Relaxed crystal structures

Cu2Ge2O5 (R-3m), relaxed in r2SCAN:
{"group": "R-3m", "cell": {"a": 2.862, "c": 48.759}, "sites": [["Cu", "6c", 0, 0, 0.3085], ["Ge", "6c", 0, 0, 0.2218], ["O", "3a", 0, 0, 0], ["O", "6c", 0, 0, 0.0918], ["O", "6c", 0, 0, 0.4645]]}

Cu2Ge2O5 (Cc), relaxed in r2SCAN:
{"group": "Cc", "cell": {"a": 16.558, "b": 6.668, "c": 5.13, "beta": 90.34}, "sites": [["Ge", "4a", 0.106, 0.138, 0.057], ["Ge", "4a", 0.9279, 0.3609, 0.0574], ["O", "4a", 0.0144, 0.2377, -0.0437], ["O", "4a", 0.1139, 0.9077, 0.8931], ["O", "4a", 0.1846, 0.3045, 0.99], ["O", "4a", 0.9257, 0.5918, 0.8934], ["O", "4a", 0.8448, 0.2075, 0.9933], ["Cu", "4a", 0.2621, 0.2973, 0.7342], ["Cu", "4a", 0.2687, 0.2998, 0.2316]]}

Cu2Ge2O5 (P2/m), relaxed in r2SCAN:
{"group": "P2/m", "cell": {"a": 30.033, "b": 5.774, "c": 4.454, "beta": 86.53}, "sites": [["Ge", "1a", 0, 0, 0], ["Ge", "1b", 0, 0.5, 0], ["Ge", "4o", 0.073, 0.2498, 0.4702], ["Ge", "2m", 0.1458, 0, 0.9403], ["Ge", "2n", 0.146, 0.5, 0.9414], ["Ge", "4o", 0.2192, 0.2575, 0.4089], ["Ge", "2m", 0.2778, 0, 0.8373], ["O", "4o", 0.0287, 0.2502, 0.1791], ["O", "2m", 0.0441, 0, 0.6728], ["O", "2n", 0.0443, 0.5, 0.6731], ["O", "2m", 0.1015, 0, 0.2675], ["O", "2n", 0.1017, 0.5, 0.2673], ["O", "4o", 0.1173, 0.249, 0.7606], ["O", "4o", 0.1744, 0.2486, 0.1219], ["O", "2m", 0.1922, 0, 0.6151], ["O", "2n", 0.1896, 0.5, 0.6187], ["O", "2m", 0.2475, 0, 0.1871], ["O", "2n", 0.2464, 0.5, 0.1951], ["O", "4o", 0.2681, 0.2525, 0.6469], ["O", "2m", 0.3382, 0, 0.8661], ["O", "2n", 0.3661, 0.5, 0.3515], ["O", "2m", 0.447, 0, 0.2339], ["O", "2n", 0.4542, 0.5, 0.7434], ["Cu", "2n", 0.3076, 0.5, 0.2468], ["Cu", "4o", 0.3604, 0.2496, 0.6153], ["Cu", "2m", 0.3903, 0, 0.0863], ["Cu", "2n", 0.4067, 0.5, 0.0268], ["Cu", "4o", 0.4516, 0.2459, 0.4945], ["Cu", "1d", 0.5, 0, 0], ["Cu", "1e", 0.5, 0.5, 0]]}

Cu2Ge2O5 (P2/m), relaxed in r2SCAN:
{"group": "P2/m", "cell": {"a": 29.566, "b": 5.786, "c": 4.419, "beta": 90.75}, "sites": [["Ge", "1a", 0, 0, 0], ["Ge", "1b", 0, 0.5, 0], ["Ge", "4o", 0.0743, 0.2498, 0.5062], ["Ge", "2m", 0.1488, 0, 0.0125], ["Ge", "2n", 0.1485, 0.5, 0.0149], ["Ge", "4o", 0.2233, 0.2577, 0.5163], ["Ge", "2m", 0.2846, 0, -0.0074], ["O", "4o", 0.0288, 0.25, 0.1966], ["O", "2m", 0.0455, 0, 0.6982], ["O", "2n", 0.0456, 0.5, 0.6985], ["O", "2m", 0.1029, 0, 0.3138], ["O", "2n", 0.1028, 0.5, 0.3141], ["O", "4o", 0.1201, 0.2496, 0.8145], ["O", "4o", 0.1767, 0.2503, 0.2143], ["O", "2m", 0.1961, 0, 0.7171], ["O", "2n", 0.1949, 0.5, 0.7219], ["O", "2m", 0.2487, 0, 0.3061], ["O", "2n", 0.2515, 0.5, 0.3205], ["O", "4o", 0.2742, 0.2435, 0.7783], ["O", "2m", 0.3391, 0, 0.1811], ["O", "2n", 0.3542, 0.5, 0.7379], ["O", "2m", 0.4478, 0, 0.7678], ["O", "2n", 0.4515, 0.5, 0.2563], ["Cu", "2n", 0.3055, 0.5, 0.0525], ["Cu", "4o", 0.3512, 0.264, 0.4481], ["Cu", "2m", 0.393, 0, 0.961], ["Cu", "2n", 0.401, 0.5, 1.0071], ["Cu", "4o", 0.4492, 0.2484, 0.5089], ["Cu", "1d", 0.5, 0, 0], ["Cu", "1e", 0.5, 0.5, 0]]}

Cu2Ge2O5 (Cmmm), relaxed in r2SCAN:
{"group": "Cmmm", "cell": {"a": 12.977, "b": 11.476, "c": 2.862}, "sites": [["Ge", "4e", 0.25, 0.25, 0], ["Ge", "4i", 0, 0.2541, 0], ["O", "4j", 0, 0.3424, 0.5], ["O", "8p", 0.1125, 0.1666, 0], ["O", "8q", 0.2082, 0.343, 0.5], ["Cu", "4g", 0.1099, 0, 0], ["Cu", "4h", 0.2869, 0, 0.5]]}

Cu2Ge2O5 (C2), relaxed in r2SCAN:
{"group": "C2", "cell": {"a": 68.073, "b": 4.398, "c": 4.398, "beta": 88.92}, "sites": [["O", "2a", 0, 0.145, 0], ["Cu", "4c", 0.0145, 0.8948, 0.2464], ["Cu", "4c", 0.0146, 0.3954, 0.7458], ["O", "4c", 0.0292, 0.6433, 0.4898], ["Cu", "4c", 0.0435, 0.3919, 0.2338], ["Cu", "4c", 0.0448, 0.8862, 0.7278], ["O", "4c", 0.0583, 0.1444, 0.9819], ["Cu", "4c", 0.0725, 0.8451, 0.1835], ["Cu", "4c", 0.0725, 0.3502, 0.6783], ["O", "4c", 0.0874, 0.5425, 0.3715], ["Cu", "4c", 0.0909, 0.8716, 0.6996], ["Ge", "4c", 0.114, 0.4741, 0.2952], ["O", "4c", 0.1124, 0.7613, -0.0104], ["O", "4c", 0.1124, 0.168, 0.583], ["Ge", "4c", 0.1329, -0.0296, 0.786], ["O", "4c", 0.1339, 0.2721, 0.0874], ["O", "4c", 0.1342, 0.6663, 0.4816], ["Ge", "4c", 0.1554, 0.4682, 0.2773], ["O", "4c", 0.1548, 0.7746, 0.9727], ["O", "4c", 0.1548, 0.1635, 0.5839], ["Ge", "4c", 0.1758, -0.0316, 0.7715], ["O", "4c", 0.1762, 0.2741, 0.0771], ["O", "4c", 0.1762, 0.663, 0.4659], ["Ge", "4c", 0.1973, 0.4687, 0.2655], ["O", "4c", 0.1971, 0.7745, 0.9596], ["O", "4c", 0.1971, 0.1628, 0.5713], ["Ge", "4c", 0.2182, -0.0313, 0.7593], ["O", "4c", 0.2184, 0.2744, 0.065], ["O", "4c", 0.2184, 0.6629, 0.4535], ["Ge", "4c", 0.2395, 0.4687, 0.2531], ["O", "4c", 0.2394, 0.7745, 0.9473], ["O", "4c", 0.2394, 0.1629, 0.5589]]}

Cu2Ge2O5 (Pnma), relaxed in r2SCAN:
{"group": "Pnma", "cell": {"a": 13.814, "b": 8.465, "c": 4.967}, "sites": [["Ge", "8d", 0.1896, 0.0552, 0.6422], ["O", "8d", 0.2886, 0.9603, 0.7961], ["O", "4c", 0.1832, 0.25, 0.7507], ["O", "8d", 0.079, 0.9653, 0.711], ["Cu", "4c", 0.0765, 0.75, 0.7186], ["Cu", "4a", 0, 0, 0]]}

Cu2Ge2O5 (P-1), relaxed in r2SCAN:
{"group": "P-1", "cell": {"a": 5.157, "b": 5.979, "c": 7.445, "alpha": 91.67, "beta": 104.58, "gamma": 97.96}, "sites": [["Cu", "2i", 0.1725, 0.052, 0.2286], ["Cu", "2i", 0.2599, 0.9747, 0.5997], ["Ge", "2i", 0.0526, 0.4607, 0.6908], ["Ge", "2i", 0.382, 0.5767, 0.1438], ["O", "2i", 0.1203, 0.744, 0.1718], ["O", "2i", 0.1692, 0.6684, 0.5368], ["O", "2i", 0.1956, 0.3624, 0.2439], ["O", "2i", 0.3243, 0.272, 0.6964], ["O", "2i", 0.3466, 0.6095, 0.8978]]}
